Relaxed structures from a DFT study of Ni substituting for Si at the asymmetric 104° grain boundary (2 -3 5)/(-1 0 -1) in MnP-type NiSi

They can include metastable forms and reference structures, such as a clean host or a free molecule. Learned potentials proposed many of the starting structures, and made any amorphous part.

A form of the boundary (Ni168Si160), relaxed in r2SCAN:
328
Lattice="8.2657 0 0.01 -1.4951 15.2944 -0.0065 -1.3528 7.552 30.8061" pbc="T T T"
Si 2.772 13.959 0.025
Si 3.807 9.481 0.306
Ni 6.945 11.554 0.335
Ni 2.865 11.593 0.377
Si -0.27 15.294 0.504
Ni 0.706 13.204 0.625
Ni 4.884 13.261 0.641
Si 1.885 3.726 0.838
Si 0.906 8.216 0.805
Ni 0.948 5.836 0.899
Ni 5.04 5.778 0.874
Si 0.807 10.837 0.889
Ni 7.124 7.422 1.265
Ni 3.022 7.483 1.277
Si 7.317 2.396 1.38
Si 7.146 5.035 1.388
Si 6.225 9.545 1.38
Ni 1.777 15.267 1.716
Ni 5.959 15.33 1.743
Si -1.327 13.239 1.839
Ni 5.26 1.634 1.94
Ni 1.184 1.723 1.934
Si 4.294 3.726 1.884
Si 3.885 14.558 2.321
Si 4.117 11.919 2.371
Si 5.113 7.44 2.456
Ni 0.018 9.51 2.59
Ni 4.201 9.549 2.597
Si 2.173 6.173 2.939
Ni 2.051 11.156 2.93
Ni 6.237 11.208 2.929
Si 1.111 13.271 2.91
Ni 6.338 3.702 3.082
Ni 2.267 3.801 3.088
Si 2.158 8.803 3.148
Si 3.193 1.671 3.162
Ni 0.109 5.398 3.372
Ni 4.31 5.424 3.374
Si -0.728 7.53 3.577
Si 0.225 3.05 3.663
Si -1.024 15.663 3.683
Si 0.02 11.175 4.137
Ni 3.163 13.214 4.104
Ni -0.934 13.301 4.116
Si 5.622 1.691 4.202
Ni 5.158 14.89 4.252
Ni 1.057 14.932 4.442
Si 6.332 5.383 4.56
Ni 5.54 7.55 4.729
Si 5.453 9.907 4.672
Si 5.277 12.51 4.666
Ni 1.343 7.454 4.778
Si 3.472 4.094 5.085
Si 3.476 6.772 5.089
Ni -0.713 9.146 5.226
Si 2.423 11.204 5.25
Ni 7.673 1.738 5.287
Ni 3.417 9.099 5.277
Ni 3.585 1.754 5.383
Si 3.311 14.907 5.611
Ni 1.41 3.38 5.716
Ni 5.562 3.364 5.725
Si 0.385 5.417 5.672
Si -0.071 16.349 5.942
Si 0.367 13.425 6.138
Ni 0.362 11.178 6.406
Ni 4.482 11.176 6.398
Si 1.427 9.129 6.52
Si 5.755 14.835 6.471
Ni 6.566 12.724 6.604
Ni 2.481 5.524 6.66
Ni 6.583 5.488 6.791
Si 7.61 3.381 6.897
Si 6.771 7.812 6.931
Ni 2.561 12.817 6.873
Ni 4.638 7.104 7.044
Si 6.549 10.374 7.05
Ni 1.572 15.086 7.004
Ni 0.65 7.111 7.165
Si 4.601 1.909 7.383
Si 4.511 4.652 7.374
Ni 6.412 16.503 7.731
Ni 2.282 1.968 7.78
Si 4.1 9.316 7.826
Ni 3.977 15.155 7.931
Si 4.716 12.83 8.009
Si 1.954 4.055 8.268
Si 2.916 6.905 8.4
Si 1.252 11.04 8.475
Si -0.062 15.298 8.563
Ni -0.857 11.604 8.829
Ni 6.225 14.24 8.776
Si 7.23 5.095 8.919
Ni 6.173 8.934 8.902
Ni 2.098 8.965 8.943
Ni 3.383 11.349 8.919
Si 2.234 14.07 8.924
Ni -0.029 3.137 9.133
Ni 3.999 3.167 9.133
Si -0.014 7.994 9.088
Ni 5.125 5.82 9.219
Ni 1.044 5.864 9.291
Si 4.789 17.067 9.28
Si 0.953 17.078 10.192
Ni 1.451 12.479 10.325
Si -0.673 13.322 10.341
Ni 3.092 15.951 10.329
Ni 0.236 9.838 10.429
Ni 5.444 12.568 10.363
Ni -1.313 16.096 10.382
Ni 6.012 3.784 10.531
Ni 4.286 9.635 10.466
Ni 1.819 3.887 10.642
Ni 7.214 6.688 10.615
Ni 3.051 6.82 10.641
Si 6.368 10.538 10.613
Si 5.187 7.601 10.706
Ni 0.865 14.899 10.688
Si 3.927 4.711 10.824
Si 5.042 14.895 10.874
Si 3.487 11.76 11.185
Si 2.221 8.904 11.26
Si -0.278 2.841 11.38
Si 0.996 5.908 11.495
Si 2.606 14.15 11.836
Si 3.908 17.346 11.923
Si -0.113 8.176 12.085
Si 1.158 11.114 12.094
Si 6.871 5.076 12.17
Si 6.541 12.369 12.503
Si -0.353 15.506 12.533
Si 5.238 9.341 12.639
Ni 0.394 13.3 12.641
Si 2.684 3.253 12.664
Ni 4.513 13.318 12.69
Ni 1.833 16.332 12.659
Ni 5.873 16.35 12.744
Si 4.003 6.38 12.761
Ni -0.916 10.224 12.8
Ni 4.791 4.194 12.881
Ni 6.12 7.246 12.902
Ni 3.191 10.214 12.889
Ni 0.625 4.211 12.977
Ni 1.939 7.34 12.956
Ni -1.602 14.168 14.068
Ni 2.512 14.185 14.121
Ni -0.194 17.261 14.117
Ni 5.369 11.116 14.217
Ni 3.891 17.281 14.179
Ni 2.723 5.117 14.292
Ni 4.069 8.139 14.329
Ni 1.174 11.166 14.311
Si 4.615 15.1 14.296
Si 5.999 18.178 14.344
Ni 6.784 5.107 14.385
Ni -0.125 8.159 14.376
Si 3.313 12.041 14.353
Si 0.656 6.005 14.516
Si 2.001 9.038 14.571
Si 0.428 13.317 14.908
Si 1.811 16.338 14.907
Si 4.719 4.157 15.124
Si -0.873 10.269 15.085
Si 6.091 7.246 15.173
Si -0.636 15.591 15.637
Si 6.328 12.568 15.725
Si 0.736 18.681 15.686
Si 3.644 6.499 15.903
Si 5.027 9.52 15.902
Si 3.454 13.799 16.239
Si 4.799 16.832 16.294
Ni 5.58 14.678 16.434
Ni -1.329 17.73 16.425
Si -0.544 4.659 16.466
Si 0.84 7.737 16.514
Si 2.142 10.796 16.457
Ni 4.282 11.671 16.499
Ni 1.386 14.698 16.481
Ni 2.732 17.72 16.518
Ni 1.564 5.556 16.631
Ni 0.086 11.721 16.593
Ni 5.649 5.576 16.693
Ni 2.943 8.652 16.689
Ni 7.057 8.669 16.742
Ni 4.831 18.626 17.833
Ni 2.264 12.623 17.921
Ni 3.516 15.497 17.854
Ni -0.664 15.591 17.908
Ni 0.664 18.643 17.929
Ni 6.371 12.613 18.01
Si 1.452 16.457 18.049
Ni -0.418 6.487 18.066
Ni 0.942 9.519 18.12
Si 2.771 19.584 18.146
Ni 3.622 6.505 18.151
Ni 5.061 9.537 18.169
Si 0.217 13.496 18.171
Si 5.809 7.331 18.277
Si -1.086 10.468 18.307
Si -1.415 17.761 18.64
Si 4.297 11.723 18.716
Si 5.568 14.661 18.724
Si 1.547 5.491 18.887
Si 2.849 8.687 18.974
Si 4.459 16.929 19.315
Si 5.733 19.996 19.43
Si 1.969 11.077 19.625
Si 3.234 13.933 19.55
Si 0.413 7.942 19.936
Si 1.528 18.126 19.986
Ni 4.59 7.938 20.122
Si 0.268 15.236 20.104
Si -0.913 12.299 20.197
Ni 2.404 16.017 20.169
Ni -1.759 16.149 20.195
Ni 3.636 18.95 20.168
Ni 1.169 13.203 20.344
Ni -0.557 19.053 20.279
Ni 6.768 6.741 20.428
Ni 0.011 10.269 20.447
Ni 5.219 12.999 20.381
Ni 2.363 6.886 20.48
Si 6.128 9.515 20.469
Ni 4.004 10.358 20.485
Si 4.502 5.759 20.618
Si 0.666 5.77 21.53
Ni 4.412 16.973 21.519
Ni 0.33 17.017 21.591
Si 5.469 14.844 21.721
Ni 1.456 19.67 21.677
Ni 5.484 19.7 21.677
Si 3.221 8.767 21.886
Ni 2.072 11.488 21.891
Ni -0.718 13.903 21.908
Ni 3.357 13.872 21.867
Si -1.775 17.742 21.891
Ni -0.77 8.597 22.034
Ni 6.312 11.233 21.981
Si 5.517 7.539 22.247
Si 4.203 11.797 22.335
Si 2.54 15.932 22.41
Si 3.502 18.782 22.541
Si 0.739 10.007 22.801
Ni 1.478 7.682 22.879
Si 1.356 13.521 22.984
Ni 3.173 20.869 23.03
Ni -0.957 6.334 23.079
Si 0.944 18.185 23.436
Si 0.854 20.929 23.427
Ni 4.805 15.726 23.645
Ni 3.883 7.751 23.806
Si -1.094 12.463 23.76
Ni 0.817 15.733 23.766
Ni 2.894 10.02 23.937
Si -1.316 15.025 23.879
Si -2.155 19.457 23.913
Ni -1.128 17.349 24.019
Ni -1.111 10.113 24.206
Ni 2.974 17.313 24.15
Si -0.3 8.002 24.339
Si 4.029 13.708 24.29
Ni 0.973 11.661 24.412
Ni 5.093 11.659 24.404
Si 5.088 9.413 24.671
Si 5.526 6.488 24.868
Si 5.07 17.42 25.138
Ni -0.107 19.473 25.085
Ni 4.045 19.457 25.094
Si 2.144 7.93 25.199
Ni 1.87 21.083 25.427
Ni 2.038 13.738 25.533
Ni -2.218 21.099 25.523
Si 3.032 11.633 25.56
Ni 6.168 13.691 25.584
Si 1.979 16.065 25.721
Si 1.983 18.743 25.724
Ni 4.112 15.383 26.032
Si 0.178 10.327 26.144
Si 0.002 12.93 26.138
Ni -0.085 15.287 26.081
Si -0.876 17.454 26.25
Ni 4.398 7.905 26.368
Ni 0.297 7.947 26.558
Si -0.167 21.146 26.608
Ni 6.39 9.536 26.694
Ni 2.292 9.623 26.706
Si 5.435 11.662 26.673
Si 6.479 7.174 27.127
Si 5.23 19.787 27.147
Si 6.183 15.307 27.233
Ni 1.145 17.413 27.436
Ni 5.346 17.439 27.438
Si 2.262 21.166 27.648
Si 3.297 14.034 27.662
Ni 3.189 19.036 27.722
Ni -0.883 19.135 27.728
Si 4.344 9.566 27.9
Ni -0.782 11.63 27.881
Ni 3.404 11.681 27.88
Si 3.282 16.664 27.871
Ni 1.254 13.288 28.213
Ni 5.437 13.327 28.22
Si 1.338 10.918 28.439
Si 0.342 15.397 28.354
Si 1.57 8.279 28.489
Si 1.161 19.111 28.926
Ni 4.271 21.114 28.876
Ni 0.195 21.204 28.87
Si -1.484 9.598 28.961
Ni -0.504 7.507 29.067
Ni 3.678 7.57 29.094
Si -0.77 13.293 29.43
Si -1.691 17.802 29.422
Si -1.862 20.441 29.43
Ni -1.669 15.415 29.545
Ni 2.434 15.354 29.533
Si 4.648 12 29.921
Ni 4.507 17.001 29.911
Ni 0.415 17.059 29.936
Si 4.549 14.621 30.005
Si 3.57 19.111 29.972
Ni 0.571 9.576 30.169
Ni 4.749 9.633 30.185
Si 5.725 7.543 30.306
Ni 2.59 11.244 30.433
Ni -1.489 11.283 30.475
Si 1.649 13.356 30.504
Si 2.683 8.878 30.785

A form of the boundary (Ni166Si158), relaxed in r2SCAN:
324
Lattice="8.2657 0 0.0022 -1.4951 15.2944 0.0008 -1.7033 7.8189 30.5396" pbc="T T T"
Si 2.769 13.972 0.023
Si 3.802 9.483 0.312
Ni 6.941 11.554 0.329
Ni 2.863 11.6 0.37
Si -0.267 15.3 0.501
Ni 0.705 13.207 0.591
Ni 4.878 13.266 0.644
Si 1.883 3.722 0.834
Si 0.906 8.217 0.8
Ni 0.944 5.838 0.892
Ni 5.032 5.772 0.882
Si 0.807 10.842 0.886
Ni 7.11 7.432 1.255
Ni 3.021 7.479 1.277
Si 7.326 2.397 1.396
Si 7.144 5.04 1.38
Si 6.216 9.548 1.385
Ni 1.786 15.269 1.724
Si -1.325 13.24 1.836
Ni 5.969 15.334 1.753
Ni 1.195 1.72 1.949
Si 4.285 3.722 1.892
Ni 5.266 1.634 1.959
Si 4.115 11.923 2.37
Si 3.909 14.578 2.357
Si 5.09 7.426 2.463
Ni 0.018 9.504 2.582
Ni 4.201 9.546 2.61
Si 2.153 6.173 2.94
Ni 2.055 11.157 2.92
Ni 6.226 11.205 2.924
Si 1.116 13.259 2.861
Ni 6.329 3.709 3.067
Ni 2.248 3.791 3.082
Si 2.16 8.808 3.135
Si 3.222 1.683 3.192
Ni 0.097 5.394 3.366
Ni 4.265 5.406 3.406
Si -0.775 7.539 3.566
Si 0.214 3.033 3.683
Si -1.021 15.676 3.71
Si 0.017 11.19 4.102
Ni 3.164 13.231 4.094
Ni -0.91 13.301 4.085
Si 5.684 1.687 4.224
Ni 5.183 14.885 4.344
Ni 1.085 14.958 4.332
Si 6.319 5.415 4.506
Ni 1.293 7.482 4.728
Ni 5.478 7.552 4.732
Si 5.414 9.938 4.699
Si 5.286 12.541 4.658
Si 3.379 4.061 5.118
Si 3.386 6.724 5.153
Ni -0.745 9.18 5.206
Si 2.41 11.228 5.248
Ni 7.74 1.679 5.329
Ni 3.379 9.094 5.3
Ni 3.634 1.702 5.439
Ni 5.537 3.441 5.64
Si 3.156 14.91 5.604
Si 0.371 5.362 5.652
Ni 1.363 3.259 5.81
Si 0.414 13.553 6.076
Si 0.155 16.121 6.102
Ni 4.464 11.244 6.387
Ni 0.305 11.281 6.361
Si 1.345 9.18 6.469
Ni 6.495 12.915 6.581
Si 5.709 15.134 6.628
Ni 6.55 5.556 6.725
Ni 2.384 5.4 6.755
Ni 2.509 12.91 6.822
Si 7.459 3.369 6.891
Si 6.697 7.88 6.882
Ni 4.556 7.17 7.048
Ni 0.569 7.115 7.079
Si 6.524 10.503 7.1
Si 4.764 2.191 7.397
Si 4.488 4.708 7.355
Ni -1.205 16.811 7.712
Si 4.032 9.387 7.789
Ni 3.606 15.231 7.771
Si 4.607 13 7.942
Ni -0.249 14.552 7.953
Ni 1.318 16.553 8.077
Si 1.686 3.553 8.167
Si 2.732 6.973 8.327
Si 1.165 11.161 8.453
Si 1.822 14.348 8.732
Ni 3.314 11.432 8.793
Ni -0.872 11.986 8.754
Ni 5.783 14.654 8.833
Si 6.995 5.218 8.911
Ni 6.079 8.92 8.86
Ni 1.987 9.071 8.854
Si -0.062 8.008 9.003
Si 4.956 16.841 8.982
Ni 3.73 3.3 9.078
Ni 0.921 5.734 9.109
Ni -0.364 3.269 9.169
Ni 4.913 5.932 9.205
Ni 2.896 16.127 10.12
Ni 1.237 12.754 10.207
Si -0.804 13.845 10.248
Ni 0.059 9.931 10.285
Ni 5.327 12.747 10.252
Ni -1.324 16.209 10.299
Si 0.794 17.02 10.325
Ni 4.154 9.778 10.353
Si 6.237 10.724 10.403
Ni 5.791 3.882 10.488
Ni 7.03 6.858 10.516
Ni 1.621 3.882 10.565
Ni 2.853 6.924 10.555
Si 4.985 7.73 10.647
Si 3.686 4.803 10.748
Si 4.811 15.066 10.895
Si 3.304 11.945 11.004
Si 2.068 9.035 11.152
Si 0.814 5.994 11.315
Si -0.496 2.943 11.354
Si 2.308 14.334 11.558
Si 3.736 17.428 11.785
Si 0.97 11.27 11.916
Si 6.676 5.231 12.045
Si -0.276 8.309 11.972
Si 6.346 12.507 12.334
Si -0.474 15.611 12.313
Si 5.079 9.514 12.5
Ni 0.194 13.447 12.477
Ni 4.285 13.455 12.535
Ni 1.665 16.443 12.513
Si 2.506 3.374 12.595
Ni 5.699 16.434 12.636
Si 3.832 6.513 12.667
Ni -1.075 10.379 12.662
Ni 3.02 10.4 12.73
Ni 4.61 4.32 12.781
Ni 5.939 7.403 12.8
Ni 1.754 7.45 12.826
Ni 0.444 4.353 12.867
Ni -1.79 14.282 13.928
Ni 2.299 14.326 13.94
Ni -0.405 17.363 13.977
Ni 3.681 17.393 14.047
Ni 5.177 11.271 14.075
Ni 2.543 5.254 14.174
Ni -0.292 8.315 14.245
Ni 3.903 8.307 14.201
Ni 0.995 11.293 14.161
Si 3.117 12.197 14.22
Si 4.411 15.208 14.161
Si 5.789 18.303 14.207
Ni 6.606 5.247 14.261
Si 0.474 6.154 14.39
Si 1.842 9.178 14.43
Si 0.237 13.429 14.758
Si 1.611 16.46 14.78
Si -1.063 10.416 14.945
Si 4.547 4.307 15.014
Si 5.924 7.407 15.054
Si -0.848 15.709 15.486
Si 0.528 18.809 15.526
Si 6.139 12.699 15.595
Si 3.465 6.656 15.761
Si 4.838 9.687 15.782
Si 3.233 13.938 16.111
Si 4.602 16.961 16.15
Si -0.714 4.812 16.333
Si 1.959 10.919 16.32
Ni 1.173 14.809 16.339
Ni 5.367 14.8 16.295
Ni -1.531 17.868 16.28
Si 0.665 7.908 16.38
Ni 4.081 11.822 16.379
Ni 2.533 17.862 16.366
Ni 1.394 5.723 16.493
Ni -0.102 11.845 16.465
Ni 5.481 5.753 16.563
Ni 2.776 8.79 16.6
Ni 6.866 8.834 16.612
Ni -0.864 15.713 17.74
Ni 3.321 15.665 17.714
Ni 4.632 18.763 17.674
Ni 2.056 12.716 17.811
Ni 0.466 18.796 17.759
Ni -0.623 6.682 17.904
Ni 6.151 12.737 17.878
Si 1.244 16.603 17.874
Si 2.57 19.742 17.945
Ni 3.41 6.673 18.027
Ni 0.79 9.661 18.005
Si -0.004 13.602 18.041
Ni 4.881 9.669 18.063
Si 5.549 7.504 18.228
Si -1.27 10.609 18.207
Si -1.601 17.885 18.495
Si 4.106 11.846 18.624
Si 5.352 14.806 18.569
Si 1.34 5.688 18.755
Si 2.768 8.782 18.983
Si 4.262 17.122 19.225
Si 5.572 20.173 19.186
Si 3.007 14.08 19.388
Si 1.771 11.17 19.536
Si 0.265 8.05 19.646
Si 1.389 18.313 19.792
Si 0.091 15.386 19.893
Ni 2.222 16.191 19.986
Ni -1.955 16.258 20.024
Ni 3.454 19.234 19.975
Si -1.162 12.392 20.137
Ni -0.715 19.234 20.052
Si 4.282 6.096 20.216
Ni 6.4 6.907 20.241
Ni 0.922 13.338 20.188
Si 5.88 9.271 20.292
Ni -0.251 10.369 20.288
Ni 3.839 10.362 20.334
Ni 5.016 13.185 20.255
Ni 2.18 6.989 20.42
Ni 0.162 17.183 21.336
Ni 4.155 17.382 21.431
Ni 5.44 19.846 21.371
Si 5.137 15.107 21.538
Ni 1.345 19.816 21.462
Si 0.12 6.275 21.558
Si -1.92 17.897 21.629
Ni -0.707 8.462 21.708
Ni 1.761 11.684 21.748
Ni 3.088 14.044 21.686
Ni -1.004 14.196 21.68
Si 3.253 8.767 21.808
Ni 5.947 11.13 21.786
Si 3.91 11.955 22.088
Si 2.343 16.142 22.213
Si 3.389 19.563 22.373
Ni 3.758 6.563 22.463
Ni 5.325 8.564 22.587
Si 0.468 10.116 22.599
Ni 6.28 6.305 22.828
Ni 1.47 7.885 22.769
Si 1.043 13.729 22.751
Si 0.312 20.925 23.144
Si 0.587 18.408 23.185
Si -1.448 12.613 23.44
Ni 0.519 15.946 23.493
Ni 4.507 16.001 23.461
Si -2.384 19.746 23.649
Ni 2.567 10.206 23.718
Si -1.622 15.235 23.658
Ni -1.474 17.56 23.815
Ni 2.692 17.716 23.785
Si -0.634 7.982 23.913
Ni -1.419 10.2 23.959
Si 3.73 13.935 24.072
Ni 4.771 11.835 24.18
Ni 0.611 11.871 24.153
Si 4.921 6.995 24.438
Si 4.661 9.563 24.465
Ni 3.713 19.856 24.731
Si 1.92 8.205 24.936
Si 4.704 17.754 24.889
Ni -0.462 19.675 24.901
Ni 1.441 21.414 25.101
Ni 1.697 14.022 25.24
Ni -2.664 21.436 25.211
Si 2.665 11.888 25.293
Ni 5.821 13.936 25.335
Si 1.69 16.392 25.387
Si 1.696 19.054 25.422
Si -0.339 13.178 25.841
Ni -0.403 15.564 25.808
Ni 3.782 15.634 25.812
Si -0.211 10.575 25.883
Si -1.243 17.7 26.034
Ni -0.108 8.231 26.196
Ni 3.99 8.158 26.208
Si -0.608 21.429 26.317
Ni 1.911 9.884 26.446
Si 5.059 11.925 26.438
Ni 5.986 9.815 26.455
Si 6.097 7.44 26.83
Si 4.861 20.082 26.858
Si 5.851 15.577 26.974
Ni 0.81 17.709 27.134
Ni 4.979 17.722 27.174
Si 1.853 21.433 27.349
Si 2.915 14.308 27.405
Ni 2.827 19.325 27.458
Ni -1.254 19.407 27.473
Ni -1.15 11.911 27.617
Ni 3.021 11.958 27.621
Si 2.922 16.943 27.601
Si 3.96 9.856 27.68
Ni 0.874 13.57 27.93
Ni 5.058 13.612 27.958
Si -0.014 15.689 28.077
Si 1.166 8.538 28.183
Si 0.96 11.193 28.17
Si 0.79 19.394 28.649
Ni 3.881 21.396 28.591
Ni -0.191 21.481 28.582
Si 6.401 9.875 28.704
Ni -0.894 7.782 28.788
Ni 3.29 7.847 28.816
Si -2.25 20.719 29.144
Si -1.14 13.568 29.155
Si -2.068 18.076 29.16
Ni 2.054 15.637 29.264
Ni -2.034 15.684 29.285
Ni 4.131 17.278 29.649
Si 4.268 12.274 29.655
Si 4.17 14.899 29.74
Ni 0.044 17.344 29.658
Si 3.193 19.394 29.706
Ni 0.197 9.85 29.896
Ni 4.371 9.909 29.949
Si 5.343 7.816 30.039
Ni 2.212 11.516 30.17
Ni -1.866 11.561 30.211
Si 1.273 13.633 30.229
Si 2.307 9.143 30.517
